Relaxed structures from a DFT study of interstitial Ni in SiC (P63mc)

They can include metastable forms and reference structures, such as a clean host or a free molecule. Learned potentials proposed many of the starting structures, and made any amorphous part.

A periodic cell (C80NiSi80), relaxed in HSE06:
161
Lattice="-6.1558 10.6622 0 7.6948 -2.6655 -10.0772 -12.3116 -5.3311 0" pbc="T T T"
Si -4.62 -2.659 -10.075
Si -1.536 -2.656 -10.075
Si 4.605 -2.667 -10.076
Si -6.151 -0.005 -10.074
Si -4.606 2.665 -10.074
Si -0.007 5.323 -10.076
Ni -9.236 3.553 -8.801
C -6.176 -5.321 -8.192
C -3.077 -5.24 -8.156
C -7.695 -2.665 -8.19
C -4.62 -2.656 -8.186
C -1.535 -2.652 -8.187
C 1.536 -2.661 -8.189
C 4.601 -2.669 -8.188
C -9.234 -0.021 -8.192
C -6.148 -0.006 -8.186
C -3.077 0.001 -8.188
C 0.001 0.004 -8.19
C 3.074 0.002 -8.191
C -10.854 2.619 -8.157
C -7.615 2.622 -8.155
C -4.602 2.663 -8.185
C -1.536 2.661 -8.189
C 1.539 2.663 -8.191
C -6.136 5.343 -8.189
C -3.076 5.33 -8.188
C -0.01 5.32 -8.188
Si -6.158 -3.546 -7.558
Si 0 -3.543 -7.557
Si -7.688 -0.893 -7.558
Si -4.615 -0.888 -7.556
Si -1.536 -0.881 -7.559
Si 1.537 -0.886 -7.561
Si 4.606 -0.892 -7.56
Si -3.07 1.775 -7.557
Si 0.002 1.777 -7.56
Si 3.078 1.778 -7.561
Si -4.607 4.44 -7.556
Si -1.542 4.435 -7.558
Si 1.532 4.437 -7.56
Si -3.087 7.107 -7.558
Si -4.673 -6.188 -7.511
Si -3.078 -3.525 -7.547
Si -9.235 1.714 -7.511
Si -6.13 1.764 -7.546
Si -7.64 4.475 -7.51
Si -0.028 7.092 -7.549
C -7.694 -6.222 -5.666
C -9.233 -3.553 -5.667
C -6.155 -3.554 -5.662
C -3.079 -3.542 -5.655
C -10.773 -0.885 -5.666
C -7.694 -0.887 -5.662
C -4.617 -0.888 -5.661
C -1.54 -0.886 -5.667
C 1.538 -0.888 -5.667
C -12.323 1.771 -5.657
C -6.145 1.772 -5.653
C -3.075 1.776 -5.663
C 0.001 1.778 -5.667
C -4.617 4.442 -5.66
C -1.541 4.44 -5.663
C -6.158 7.109 -5.662
C -3.082 7.107 -5.663
C -9.234 1.774 -5.64
C -10.777 4.445 -5.64
C -7.69 4.446 -5.638
Si -6.161 -5.328 -5.031
Si -7.694 -2.665 -5.043
Si -4.618 -2.662 -5.034
Si -1.54 -2.661 -5.037
Si -9.234 -0.005 -5.031
Si -6.153 -0.002 -5.034
Si -3.079 0 -5.041
Si -0.003 0 -5.048
Si 3.08 -0.001 -5.048
Si -10.782 2.661 -5.036
Si -7.686 2.662 -5.035
Si -4.612 2.664 -5.035
Si -1.539 2.665 -5.043
Si 1.539 2.669 -5.048
Si -9.234 5.341 -5.035
Si -6.15 5.335 -5.028
Si -3.078 5.331 -5.039
Si -0.004 5.329 -5.038
Si -4.618 7.997 -5.043
Si -1.543 7.995 -5.038
C -9.23 -5.333 -3.164
C -10.772 -2.66 -3.164
C -7.693 -2.664 -3.155
C -12.312 0 -3.151
C -3.081 -0.001 -3.153
C -0.005 -0.002 -3.164
C -13.851 2.665 -3.151
C -1.54 2.666 -3.156
C -7.696 7.997 -3.15
C -4.617 7.996 -3.156
C -4.619 -2.665 -3.146
C -9.234 0 -3.147
C -6.157 -0.001 -3.146
C -10.775 2.664 -3.147
C -7.693 2.666 -3.147
C -4.615 2.666 -3.147
C -12.312 5.332 -3.147
C -9.234 5.333 -3.147
C -6.153 5.333 -3.144
C -3.077 5.332 -3.15
Si -10.773 -4.442 -2.552
Si -7.693 -4.44 -2.527
Si -12.315 -1.776 -2.53
Si -9.231 -1.776 -2.528
Si -6.156 -1.777 -2.517
Si -3.079 -1.777 -2.519
Si -13.85 0.889 -2.52
Si -10.774 0.888 -2.518
Si -7.694 0.889 -2.517
Si -4.618 0.888 -2.519
Si -1.543 0.89 -2.531
Si -15.39 3.552 -2.53
Si -12.313 3.554 -2.518
Si -9.234 3.554 -2.52
Si -6.154 3.555 -2.517
Si -3.077 3.555 -2.519
Si -10.772 6.22 -2.517
Si -7.695 6.22 -2.517
Si -4.615 6.221 -2.517
Si -6.156 8.882 -2.53
C -10.773 -4.442 -0.716
C -12.325 -1.764 -0.636
C -9.22 -1.763 -0.634
C -6.156 -1.777 -0.622
C -13.85 0.889 -0.625
C -10.773 0.889 -0.623
C -7.694 0.893 -0.624
C -4.622 0.889 -0.625
C -1.56 0.893 -0.636
C -15.385 3.537 -0.636
C -12.311 3.554 -0.623
C -9.234 3.553 -0.625
C -6.155 3.556 -0.624
C -3.078 3.555 -0.625
C -13.831 6.225 -0.634
C -10.768 6.22 -0.623
C -7.695 6.216 -0.624
C -4.615 6.221 -0.624
C -9.235 8.885 -0.624
C -6.162 8.866 -0.636
Si -7.694 -2.665 0
Si -10.773 -2.606 -0.045
Si -6.159 0.001 0
Si -0.053 -0.03 -0.046
Si -10.772 2.666 0.001
Si -7.694 2.669 -0.001
Si -4.618 2.666 -0.002
Si -1.54 2.666 -0.003
Si -15.338 5.302 -0.044
Si -9.232 5.328 0
Si -6.155 5.332 -0.002
Si -3.077 5.332 -0.001
Si -10.773 7.996 0.001
Si -4.617 7.997 -0.002

A periodic cell (C80NiSi80, charge +1, net moment 1 μB), relaxed in HSE06:
161
Lattice="-6.1558 10.6622 0 7.6948 -2.6655 -10.0772 -12.3116 -5.3311 0" pbc="T T T"
Ni -9.186 3.527 -8.685
C -6.179 -5.319 -8.192
C -3.082 -5.248 -8.179
C -7.697 -2.667 -8.19
C -4.626 -2.655 -8.188
C -1.54 -2.66 -8.187
C 1.537 -2.658 -8.19
C 4.599 -2.664 -8.19
C -9.235 -0.034 -8.191
C -6.154 -0.007 -8.189
C -3.078 0.001 -8.188
C -0.002 0.001 -8.189
C 3.072 0.003 -8.19
C -10.847 2.627 -8.181
C -7.604 2.614 -8.216
C -4.603 2.668 -8.188
C -1.536 2.664 -8.189
C 1.535 2.659 -8.19
C -6.125 5.35 -8.189
C -3.073 5.333 -8.189
C -0.003 5.327 -8.189
Si -6.164 -3.541 -7.554
Si 0.006 -3.533 -7.554
Si -7.687 -0.9 -7.554
Si -4.616 -0.885 -7.555
Si -1.538 -0.882 -7.557
Si 1.536 -0.883 -7.559
Si 4.597 -0.889 -7.556
Si -3.068 1.776 -7.556
Si -0.001 1.774 -7.558
Si 3.075 1.777 -7.558
Si -4.598 4.442 -7.552
Si -1.54 4.438 -7.557
Si 1.526 4.425 -7.556
Si -3.088 7.109 -7.557
Si -4.698 -6.174 -7.488
Si -3.089 -3.512 -7.545
Si -9.277 1.668 -7.479
Si -6.114 1.756 -7.544
Si -7.622 4.536 -7.478
Si -0.044 7.096 -7.548
C -7.695 -6.22 -5.664
C -9.234 -3.553 -5.665
C -6.156 -3.554 -5.661
C -3.08 -3.546 -5.658
C -10.773 -0.888 -5.663
C -7.694 -0.887 -5.661
C -4.618 -0.888 -5.662
C -1.541 -0.888 -5.664
C 1.538 -0.888 -5.665
C -12.319 1.774 -5.661
C -6.146 1.773 -5.657
C -3.076 1.776 -5.663
C 0 1.777 -5.664
C -4.615 4.443 -5.659
C -1.54 4.442 -5.664
C -6.157 7.109 -5.661
C -3.08 7.108 -5.664
C -9.234 1.77 -5.631
C -10.779 4.446 -5.636
C -7.687 4.448 -5.63
Si -6.168 -5.325 -5.025
Si -7.696 -2.665 -5.042
Si -4.62 -2.661 -5.033
Si -1.539 -2.661 -5.037
Si -9.234 -0.016 -5.022
Si -6.153 -0.003 -5.033
Si -3.079 0 -5.04
Si -0.002 0 -5.045
Si 3.077 0 -5.045
Si -10.785 2.66 -5.026
Si -7.682 2.659 -5.03
Si -4.61 2.665 -5.033
Si -1.539 2.665 -5.043
Si 1.538 2.665 -5.044
Si -9.235 5.344 -5.026
Si -6.14 5.34 -5.019
Si -3.075 5.332 -5.037
Si -0.003 5.328 -5.038
Si -4.617 7.998 -5.043
Si -1.543 7.996 -5.039
C -9.229 -5.333 -3.157
C -10.772 -2.662 -3.155
C -7.692 -2.663 -3.156
C -12.311 0.001 -3.152
C -3.081 -0.001 -3.153
C -0.004 -0.002 -3.156
C -13.848 2.663 -3.154
C -1.541 2.667 -3.156
C -7.697 7.995 -3.151
C -4.617 7.993 -3.157
C -4.618 -2.665 -3.147
C -9.233 -0.001 -3.143
C -6.156 0 -3.147
C -10.774 2.665 -3.145
C -7.693 2.665 -3.147
C -4.616 2.666 -3.147
C -12.309 5.331 -3.147
C -9.233 5.332 -3.145
C -6.152 5.333 -3.14
C -3.077 5.331 -3.149
Si -10.772 -4.444 -2.551
Si -7.687 -4.437 -2.535
Si -12.318 -1.775 -2.533
Si -9.228 -1.776 -2.529
Si -6.154 -1.775 -2.518
Si -3.078 -1.776 -2.52
Si -13.85 0.888 -2.521
Si -10.774 0.887 -2.516
Si -7.693 0.889 -2.515
Si -4.618 0.889 -2.519
Si -1.546 0.891 -2.534
Si -15.389 3.544 -2.539
Si -12.313 3.554 -2.517
Si -9.233 3.554 -2.517
Si -6.153 3.554 -2.515
Si -3.079 3.555 -2.52
Si -10.771 6.222 -2.516
Si -7.694 6.22 -2.516
Si -4.613 6.219 -2.517
Si -6.156 8.878 -2.534
C -10.768 -4.446 -0.681
C -12.327 -1.765 -0.637
C -9.218 -1.764 -0.634
C -6.154 -1.775 -0.623
C -13.851 0.887 -0.626
C -10.774 0.889 -0.622
C -7.694 0.893 -0.623
C -4.623 0.89 -0.625
C -1.561 0.895 -0.637
C -15.384 3.527 -0.646
C -12.311 3.554 -0.623
C -9.234 3.553 -0.624
C -6.156 3.555 -0.624
C -3.079 3.555 -0.624
C -13.822 6.229 -0.643
C -10.765 6.22 -0.623
C -7.695 6.216 -0.623
C -4.616 6.218 -0.623
C -9.234 8.886 -0.624
C -6.16 8.864 -0.638
Si -10.773 -2.595 -0.062
Si -0.063 -0.036 -0.064
Si -15.315 5.288 -0.085
Si -7.688 -2.662 -0.005
Si -12.316 0.01 0
Si -9.23 0.013 0
Si -6.158 0.003 -0.001
Si -3.094 -0.001 -0.002
Si -13.843 2.656 -0.002
Si -10.771 2.666 0.001
Si -7.694 2.668 0
Si -4.62 2.666 -0.002
Si -1.545 2.668 -0.006
Si -12.295 5.33 -0.001
Si -9.231 5.328 0
Si -6.156 5.329 -0.001
Si -3.078 5.33 -0.002
Si -10.771 7.997 0
Si -7.703 7.987 -0.001
Si -4.616 7.991 -0.007

A periodic cell (C80NiSi80, charge +2, net moment 2 μB), relaxed in HSE06:
161
Lattice="-6.1558 10.6622 0 7.6948 -2.6655 -10.0772 -12.3116 -5.3311 0" pbc="T T T"
Si 1.538 -2.666 -10.075
Si 0.003 -0.001 -10.076
Si 3.078 0 -10.076
Si -3.078 5.333 -10.076
C -6.165 -5.348 -8.192
C -3.086 -5.335 -8.197
C -4.619 -2.761 -8.232
C -7.687 -2.664 -8.187
C -1.542 -2.665 -8.187
C 1.537 -2.666 -8.188
C 4.609 -2.671 -8.189
C -9.228 0.003 -8.188
C -6.147 0.004 -8.17
C -3.085 0.005 -8.171
C -0.001 0.002 -8.186
C 3.078 0 -8.189
C -10.788 2.67 -8.194
C -7.778 2.71 -8.232
C -4.616 2.656 -8.17
C -1.452 2.715 -8.232
C 1.559 2.671 -8.192
C -6.157 5.328 -8.186
C -3.077 5.327 -8.186
C 0.013 5.344 -8.193
Si -4.624 -6.223 -7.558
Si -6.178 -3.591 -7.559
Si -3.061 -3.582 -7.559
Si 0.004 -3.552 -7.555
Si -4.618 -1.075 -7.636
Si 1.543 -0.891 -7.556
Si 4.609 -0.898 -7.558
Si -9.276 1.775 -7.559
Si 0.045 1.776 -7.56
Si 3.085 1.774 -7.557
Si -6.317 1.868 -7.636
Si -2.914 1.871 -7.637
Si 1.543 4.445 -7.557
Si -7.711 4.471 -7.559
Si -1.517 4.48 -7.559
Si -3.081 7.111 -7.555
Si -0.006 7.116 -7.558
Si -7.709 -0.898 -7.542
Si -1.523 -0.896 -7.543
Si -4.616 4.459 -7.542
Ni -4.615 0.889 -6.757
C -7.694 -6.22 -5.664
C -9.234 -3.558 -5.664
C -6.156 -3.555 -5.666
C -3.077 -3.554 -5.667
C -10.775 -0.888 -5.664
C -7.71 -0.898 -5.654
C -4.617 -0.893 -5.667
C -1.524 -0.896 -5.658
C 1.543 -0.89 -5.663
C -12.312 1.777 -5.664
C -9.234 1.777 -5.667
C -6.159 1.778 -5.666
C -3.075 1.778 -5.668
C 0.001 1.777 -5.669
C -10.773 4.442 -5.663
C -7.694 4.442 -5.667
C -1.539 4.443 -5.668
C -4.615 4.459 -5.655
C -6.154 7.109 -5.663
C -3.076 7.111 -5.662
Si -6.157 -5.337 -5.039
Si -10.767 -2.663 -5.041
Si -7.702 -2.679 -5.032
Si -4.618 -2.691 -5.032
Si -1.532 -2.675 -5.034
Si -12.309 0.004 -5.038
Si -9.248 0.001 -5.032
Si -6.212 -0.033 -4.984
Si -3.022 -0.033 -4.986
Si 0.015 0 -5.036
Si 3.08 -0.003 -5.039
Si -13.849 2.668 -5.039
Si -10.778 2.667 -5.038
Si -7.716 2.677 -5.032
Si -4.616 2.73 -4.984
Si -1.517 2.678 -5.036
Si -9.239 5.328 -5.035
Si -6.16 5.341 -5.033
Si -3.069 5.344 -5.033
Si -4.614 7.998 -5.037
C -10.771 -2.665 -3.158
C -4.617 -2.663 -3.152
C -0.001 0 -3.154
C -7.692 2.664 -3.151
C -1.544 2.662 -3.158
C -6.153 5.331 -3.151
C -7.694 7.998 -3.151
C -9.234 -5.332 -3.149
C -7.695 -2.668 -3.146
C -12.312 -0.001 -3.149
C -9.235 0.001 -3.147
C -6.159 -0.002 -3.129
C -3.077 -0.003 -3.132
C -13.85 2.666 -3.149
C -10.772 2.665 -3.149
C -4.617 2.668 -3.13
C -12.311 5.331 -3.149
C -9.231 5.332 -3.148
C -3.075 5.332 -3.148
C -4.616 7.997 -3.15
Si -10.775 -4.44 -2.531
Si -7.695 -4.445 -2.521
Si -12.31 -1.782 -2.532
Si -9.236 -1.779 -2.519
Si -6.159 -1.787 -2.508
Si -3.075 -1.787 -2.509
Si -13.85 0.891 -2.522
Si -10.774 0.889 -2.521
Si -7.704 0.89 -2.508
Si -4.617 0.888 -2.506
Si -1.531 0.889 -2.513
Si -15.389 3.553 -2.524
Si -12.312 3.554 -2.528
Si -9.236 3.554 -2.522
Si -6.161 3.561 -2.509
Si -3.071 3.561 -2.51
Si -10.774 6.217 -2.522
Si -7.687 6.223 -2.525
Si -4.614 6.222 -2.519
Si -6.152 8.886 -2.52
C -10.785 -4.438 -0.641
C -12.316 -1.792 -0.643
C -9.235 -1.778 -0.624
C -6.156 -1.779 -0.619
C -13.848 0.889 -0.621
C -10.774 0.888 -0.62
C -7.697 0.889 -0.619
C -4.619 0.888 -0.621
C -1.544 0.886 -0.626
C -15.387 3.555 -0.621
C -12.311 3.554 -0.626
C -9.233 3.555 -0.621
C -6.157 3.555 -0.62
C -3.077 3.555 -0.621
C -13.851 6.218 -0.62
C -10.771 6.219 -0.621
C -7.679 6.228 -0.638
C -4.611 6.221 -0.625
C -9.234 8.882 -0.621
C -6.152 8.888 -0.627
Si -10.775 -2.667 -0.012
Si -7.696 -2.664 -0.001
Si -12.313 -0.025 -0.044
Si -9.232 -0.002 -0.001
Si -3.081 -0.002 0.001
Si -0.006 0.001 -0.007
Si -13.845 2.668 -0.019
Si -10.777 2.668 -0.019
Si -1.543 2.658 -0.004
Si -15.411 5.342 -0.044
Si -12.311 5.325 -0.019
Si -9.209 5.345 -0.043
Si -6.147 5.334 -0.005
Si -3.078 5.331 -0.002
Si -7.688 8.002 -0.005
Si -4.617 7.996 -0.004

A periodic cell (C80NiSi80, charge +1, net moment 1 μB), relaxed in HSE06:
161
Lattice="-6.1558 10.6622 0 7.6948 -2.6655 -10.0772 -12.3116 -5.3311 0" pbc="T T T"
C -6.16 -5.341 -8.194
C -3.084 -5.335 -8.2
C -7.687 -2.661 -8.187
C -4.614 -2.736 -8.227
C -1.537 -2.671 -8.192
C 1.54 -2.664 -8.191
C 4.614 -2.666 -8.192
C -9.226 0.004 -8.189
C -6.136 0.011 -8.159
C -3.05 -0.016 -8.216
C 0.01 0.002 -8.191
C 3.082 0.002 -8.191
C -10.783 2.667 -8.195
C -7.755 2.702 -8.227
C -4.616 2.696 -8.215
C -1.495 2.69 -8.219
C 1.551 2.67 -8.192
C -6.159 5.334 -8.191
C -3.072 5.336 -8.191
C 0.008 5.337 -8.193
Si -4.621 -6.222 -7.561
Si -6.166 -3.577 -7.56
Si -3.065 -3.576 -7.562
Si 0.004 -3.552 -7.56
Si -4.576 -1.021 -7.63
Si -1.519 -0.895 -7.566
Si 1.547 -0.888 -7.56
Si 4.615 -0.893 -7.561
Si -9.259 1.779 -7.561
Si -2.999 1.821 -7.63
Si 0.022 1.777 -7.563
Si 3.084 1.777 -7.56
Si -6.251 1.878 -7.63
Si 1.543 4.445 -7.56
Si -7.707 4.465 -7.562
Si -4.613 4.462 -7.564
Si -1.528 4.46 -7.563
Si -3.076 7.112 -7.56
Si -0.005 7.111 -7.561
Si -7.694 -0.888 -7.548
Ni -4.691 0.846 -6.532
C -7.695 -6.222 -5.666
C -9.236 -3.558 -5.667
C -6.158 -3.564 -5.667
C -3.075 -3.564 -5.669
C -10.777 -0.888 -5.667
C -7.711 -0.898 -5.658
C -1.521 -0.9 -5.67
C 1.544 -0.89 -5.667
C -12.317 1.775 -5.667
C -9.244 1.78 -5.667
C -3.076 1.778 -5.662
C -0.004 1.776 -5.67
C -10.775 4.44 -5.667
C -7.702 4.45 -5.668
C -1.543 4.439 -5.669
C -4.616 4.464 -5.667
C -6.153 7.109 -5.666
C -3.077 7.112 -5.665
C -4.602 -0.957 -5.638
C -6.208 1.824 -5.637
Si -6.159 -5.339 -5.042
Si -7.699 -2.678 -5.039
Si -4.615 -2.703 -5.03
Si -1.535 -2.676 -5.042
Si -9.246 0.003 -5.039
Si -6.212 -0.032 -4.983
Si -3.025 -0.049 -4.993
Si 0.012 -0.001 -5.043
Si 3.08 -0.003 -5.043
Si -10.782 2.665 -5.042
Si -7.726 2.686 -5.029
Si -4.632 2.735 -4.991
Si -1.534 2.668 -5.039
Si 1.54 2.666 -5.045
Si -9.239 5.328 -5.041
Si -6.162 5.34 -5.041
Si -3.072 5.342 -5.04
Si -0.002 5.331 -5.043
Si -4.614 7.998 -5.041
Si -1.54 7.997 -5.042
C -9.234 -5.333 -3.154
C -10.772 -2.665 -3.16
C -7.694 -2.667 -3.153
C -12.314 -0.001 -3.154
C -9.234 0.001 -3.153
C -0.001 -0.001 -3.157
C -13.85 2.666 -3.152
C -10.774 2.665 -3.153
C -1.543 2.663 -3.157
C -12.312 5.33 -3.153
C -9.233 5.331 -3.154
C -6.154 5.332 -3.154
C -3.076 5.333 -3.151
C -7.694 7.997 -3.155
C -4.615 7.997 -3.152
C -4.616 -2.673 -3.147
C -6.159 -0.002 -3.126
C -3.074 -0.004 -3.133
C -7.7 2.669 -3.146
C -4.617 2.672 -3.131
Si -10.775 -4.441 -2.532
Si -7.696 -4.443 -2.527
Si -12.311 -1.781 -2.532
Si -9.234 -1.778 -2.525
Si -6.156 -1.788 -2.511
Si -3.076 -1.788 -2.512
Si -13.85 0.892 -2.521
Si -10.774 0.887 -2.528
Si -7.704 0.894 -2.511
Si -4.615 0.889 -2.512
Si -1.532 0.889 -2.515
Si -15.387 3.553 -2.522
Si -12.312 3.554 -2.525
Si -9.237 3.557 -2.523
Si -6.164 3.561 -2.512
Si -3.071 3.561 -2.512
Si -10.771 6.215 -2.522
Si -7.691 6.221 -2.526
Si -4.615 6.222 -2.521
Si -6.153 8.885 -2.523
C -10.782 -4.439 -0.642
C -12.314 -1.788 -0.643
C -9.234 -1.778 -0.63
C -6.155 -1.779 -0.622
C -13.845 0.894 -0.621
C -10.772 0.883 -0.634
C -7.696 0.89 -0.622
C -4.616 0.89 -0.624
C -1.54 0.888 -0.626
C -15.382 3.555 -0.621
C -12.303 3.559 -0.628
C -9.227 3.558 -0.632
C -6.154 3.557 -0.623
C -3.074 3.558 -0.622
C -13.854 6.223 -0.633
C -10.765 6.223 -0.631
C -7.683 6.225 -0.635
C -4.611 6.222 -0.626
C -9.231 8.884 -0.623
C -6.151 8.887 -0.628
Si -10.774 -2.667 -0.014
Si -7.696 -2.664 -0.005
Si -15.386 0.004 -0.001
Si -12.309 -0.019 -0.036
Si -9.233 -0.003 -0.005
Si -6.155 0.001 -0.001
Si -3.078 -0.001 -0.002
Si -0.003 0 -0.007
Si -16.925 2.666 -0.003
Si -13.835 2.674 -0.003
Si -10.761 2.662 -0.026
Si -7.691 2.667 -0.003
Si -4.614 2.668 -0.001
Si -1.539 2.662 -0.005
Si -15.404 5.342 -0.036
Si -12.308 5.342 -0.025
Si -9.218 5.339 -0.029
Si -6.149 5.334 -0.004
Si -10.769 7.998 -0.002
Si -7.689 7.999 -0.005

A periodic cell (C80NiSi80, charge +2, net moment 2 μB), relaxed in HSE06:
161
Lattice="-6.1558 10.6622 0 7.6948 -2.6655 -10.0772 -12.3116 -5.3311 0" pbc="T T T"
Ni -9.082 3.466 -8.752
C -6.18 -5.319 -8.193
C -3.09 -5.29 -8.183
C -7.698 -2.666 -8.189
C -4.625 -2.662 -8.192
C -1.539 -2.666 -8.19
C 1.542 -2.656 -8.19
C 4.605 -2.661 -8.192
C -9.236 -0.038 -8.192
C -6.153 -0.011 -8.19
C -3.077 -0.001 -8.189
C -0.002 -0.002 -8.189
C 3.072 0.004 -8.19
C -7.606 2.615 -8.154
C -10.816 2.654 -8.184
C -4.601 2.668 -8.189
C -1.534 2.666 -8.189
C 1.535 2.656 -8.19
C -3.071 5.333 -8.189
C 0.002 5.331 -8.191
C -6.121 5.352 -8.19
Si -6.166 -3.542 -7.554
Si -3.088 -3.511 -7.55
Si 0.013 -3.526 -7.552
Si -4.61 -0.89 -7.554
Si -1.538 -0.883 -7.557
Si 1.537 -0.882 -7.558
Si 4.595 -0.886 -7.555
Si -3.062 1.774 -7.555
Si -0.002 1.772 -7.558
Si 3.075 1.776 -7.558
Si -1.54 4.439 -7.556
Si 1.522 4.416 -7.554
Si -3.085 7.108 -7.556
Si -0.045 7.096 -7.553
Si -4.702 -6.172 -7.49
Si -7.686 -0.904 -7.55
Si -9.315 1.639 -7.459
Si -6.086 1.74 -7.529
Si -4.592 4.443 -7.548
Si -7.614 4.581 -7.458
C -7.697 -6.218 -5.661
C -9.234 -3.553 -5.662
C -6.156 -3.554 -5.662
C -3.08 -3.553 -5.666
C -10.773 -0.889 -5.663
C -7.694 -0.888 -5.66
C -4.617 -0.89 -5.663
C -1.542 -0.89 -5.665
C 1.538 -0.887 -5.663
C -12.313 1.778 -5.669
C -6.146 1.773 -5.651
C -3.076 1.776 -5.663
C -0.001 1.776 -5.664
C -4.614 4.443 -5.658
C -1.538 4.443 -5.665
C -6.155 7.109 -5.662
C -3.078 7.108 -5.664
C -9.237 1.767 -5.626
C -10.777 4.445 -5.638
C -7.685 4.452 -5.625
Si -6.168 -5.324 -5.027
Si -7.696 -2.666 -5.043
Si -4.621 -2.663 -5.035
Si -1.538 -2.663 -5.039
Si -9.234 -0.022 -5.016
Si -6.152 -0.008 -5.029
Si -3.079 -0.001 -5.041
Si -0.005 -0.001 -5.049
Si 3.074 0.002 -5.046
Si -10.787 2.663 -5.02
Si -7.681 2.659 -5.025
Si -4.606 2.667 -5.029
Si -1.539 2.666 -5.044
Si 1.536 2.664 -5.047
Si -9.238 5.344 -5.019
Si -6.133 5.343 -5.012
Si -3.073 5.333 -5.037
Si -0.003 5.329 -5.041
Si -4.615 7.998 -5.045
Si -1.543 7.998 -5.043
C -10.775 -2.659 -3.153
C -7.692 -2.661 -3.155
C -12.312 0.005 -3.155
C -3.084 -0.001 -3.154
C -0.009 -0.002 -3.155
C -13.846 2.664 -3.157
C -1.543 2.668 -3.156
C -7.699 7.994 -3.154
C -4.619 7.992 -3.156
C -9.235 -5.33 -3.144
C -4.617 -2.666 -3.149
C -9.234 -0.001 -3.141
C -6.156 0 -3.147
C -10.774 2.665 -3.144
C -7.694 2.666 -3.148
C -4.617 2.667 -3.146
C -12.308 5.331 -3.148
C -9.234 5.332 -3.144
C -6.152 5.333 -3.138
C -3.077 5.332 -3.149
Si -10.788 -4.436 -2.568
Si -7.681 -4.434 -2.545
Si -12.323 -1.769 -2.539
Si -9.227 -1.774 -2.532
Si -6.152 -1.774 -2.519
Si -3.08 -1.776 -2.522
Si -13.852 0.888 -2.523
Si -10.775 0.888 -2.517
Si -7.692 0.889 -2.515
Si -4.619 0.89 -2.52
Si -1.553 0.893 -2.539
Si -15.389 3.537 -2.549
Si -12.313 3.554 -2.518
Si -9.233 3.554 -2.515
Si -6.153 3.554 -2.514
Si -3.08 3.557 -2.52
Si -10.77 6.223 -2.515
Si -7.694 6.22 -2.516
Si -4.613 6.217 -2.516
Si -6.16 8.875 -2.539
C -10.786 -4.435 -0.668
C -12.331 -1.761 -0.639
C -9.217 -1.762 -0.634
C -6.154 -1.775 -0.623
C -13.853 0.888 -0.628
C -10.774 0.889 -0.623
C -7.693 0.894 -0.624
C -4.624 0.891 -0.626
C -1.565 0.897 -0.639
C -15.382 3.521 -0.646
C -12.31 3.554 -0.624
C -9.233 3.553 -0.624
C -6.156 3.555 -0.624
C -3.081 3.556 -0.625
C -13.817 6.23 -0.642
C -10.765 6.221 -0.623
C -7.695 6.215 -0.624
C -4.617 6.219 -0.622
C -9.235 8.886 -0.626
C -6.162 8.863 -0.639
Si -15.314 5.288 -0.179
Si -10.776 -2.571 -0.075
Si -0.086 -0.045 -0.077
Si -7.685 -2.656 -0.006
Si -12.317 0.015 -0.004
Si -9.228 0.019 -0.002
Si -6.157 0.005 -0.002
Si -3.1 -0.002 -0.005
Si -13.835 2.653 -0.002
Si -10.768 2.666 0
Si -7.694 2.669 0
Si -4.621 2.667 -0.002
Si -1.551 2.671 -0.007
Si -12.287 5.326 -0.001
Si -9.23 5.328 0
Si -6.157 5.327 -0.002
Si -3.079 5.331 -0.001
Si -10.771 7.996 -0.001
Si -7.709 7.982 -0.004
Si -4.622 7.985 -0.009
